Relaxed crystal structures

TlMn7O12 (Im-3), relaxed in r2SCAN:
{"group": "Im-3", "cell": {"a": 7.398}, "sites": [["Tl", "2a", 0, 0, 0], ["Mn", "6b", 0, 0.5, 0.5], ["Mn", "8c", 0.25, 0.25, 0.25], ["O", "24g", 0, 0.1813, 0.3143]]}

Cu3Mn3O8 (P43212), relaxed in r2SCAN:
{"group": "P4_32_12", "cell": {"a": 8.16, "c": 8.424}, "sites": [["Cu", "4a", 0.1282, 0.1282, 0], ["Cu", "8b", 0.0142, 0.7577, 0.8692], ["Mn", "4a", 0.629, 0.629, 0], ["Mn", "8b", 0.1195, 0.3757, 0.7397], ["O", "8b", 0.0988, 0.1451, 0.7355], ["O", "8b", 0.1128, 0.3724, 0.9676], ["O", "8b", 0.1155, 0.6309, 0.2589], ["O", "8b", 0.1184, 0.8511, 0.4772]]}

Li3Mn3O8 (P4332), relaxed in r2SCAN:
{"group": "P4_332", "cell": {"a": 8.087}, "sites": [["Li", "8c", 0.0013, 0.0013, 0.0013], ["Li", "4b", 0.625, 0.625, 0.625], ["Mn", "12d", 0.125, 0.3756, 0.8744], ["O", "8c", 0.3857, 0.3857, 0.3857], ["O", "24e", 0.1506, 0.8566, 0.1187]]}

NaMn3O7 (R-3), relaxed in r2SCAN:
{"group": "R-3", "cell": {"a": 7.444, "c": 16.322}, "sites": [["Na", "6c", 0, 0, 0.1565], ["Mn", "18f", 0.4189, 0.142, -0.0022], ["O", "18f", 0.2608, 0.2105, 0.9378], ["O", "18f", 0.5258, 0.6242, 0.9394], ["O", "6c", 0, 0, 0.391]]}

Li5Mn6O16 (R32), relaxed in r2SCAN:
{"group": "R32", "cell": {"a": 11.464, "c": 13.956}, "sites": [["Li", "3a", 0, 0, 0], ["Li", "9e", 0.7485, 0, 0.5], ["Li", "18f", 0.1646, 0.832, 0.7066], ["Mn", "9e", 0.2514, 0, 0.5], ["Mn", "9d", 0.5012, 0, 0], ["Mn", "18f", 0.9199, 0.084, 0.8321], ["O", "6c", 0, 0, 0.2385], ["O", "18f", 0.5762, 0.6542, 0.9125], ["O", "18f", 0.7855, 0.262, 0.7464], ["O", "18f", 0.9778, 0.7499, 0.7447], ["O", "18f", 0.3201, 0.1476, 0.903], ["O", "18f", 0.9258, 0.8435, 0.0999]]}

Li8Mn13O32 (R32), relaxed in r2SCAN:
{"group": "R32", "cell": {"a": 11.46, "c": 13.926}, "sites": [["Li", "6c", 0, 0, 0.376], ["Li", "18f", 0.1629, 0.8304, 0.7059], ["Mn", "3a", 0, 0, 0], ["Mn", "9e", 0.2474, 0, 0.5], ["Mn", "9d", 0.5, 0, 0], ["Mn", "18f", 0.9148, 0.0861, 0.8305], ["O", "6c", 0, 0, 0.2366], ["O", "18f", 0.575, 0.6541, 0.9121], ["O", "18f", 0.7814, 0.2627, 0.7478], ["O", "18f", 0.9794, 0.7559, 0.7449], ["O", "18f", 0.3186, 0.1397, 0.9043], ["O", "18f", 0.9307, 0.852, 0.0875]]}

Li3Mn3O8 (R-3m), relaxed in r2SCAN:
{"group": "R-3m", "cell": {"a": 5.669, "c": 14.289}, "sites": [["Li", "3a", 0, 0, 0], ["Li", "6c", 0, 0, 0.3791], ["Mn", "9d", 0.5, 0, 0.5], ["O", "6c", 0, 0, 0.2384], ["O", "18h", 0.153, 0.847, 0.097]]}

Li3Mn3O8 (Pmna), relaxed in r2SCAN:
{"group": "Pmna", "cell": {"a": 5.672, "b": 5.765, "c": 8.068}, "sites": [["Li", "2b", 0.5, 0, 0], ["Li", "4h", 0, 0.248, 0.1189], ["Mn", "2c", 0.5, 0.5, 0], ["Mn", "4g", 0.25, 0.7531, 0.25], ["O", "4h", 0, 0.959, 0.2428], ["O", "4h", 0, 0.5202, 0.2642], ["O", "8i", 0.2692, 0.272, 0.9791]]}

Li3Mn3O8 (C2/c), relaxed in r2SCAN:
{"group": "C2/c", "cell": {"a": 9.803, "b": 5.8, "c": 9.889, "beta": 109.37}, "sites": [["Li", "4a", 0, 0, 0], ["Li", "8f", 0.1854, 0.7566, 0.304], ["Mn", "4b", 0, 0.5, 0], ["Mn", "4d", 0.25, 0.25, 0.5], ["Mn", "4e", 0, 0.2428, 0.25], ["O", "8f", 0.1238, 0.5192, 0.8862], ["O", "8f", 0.1189, 0.7407, 0.1009], ["O", "8f", 0.1227, 0.9566, 0.8675], ["O", "8f", 0.8923, 0.7137, 0.8669]]}
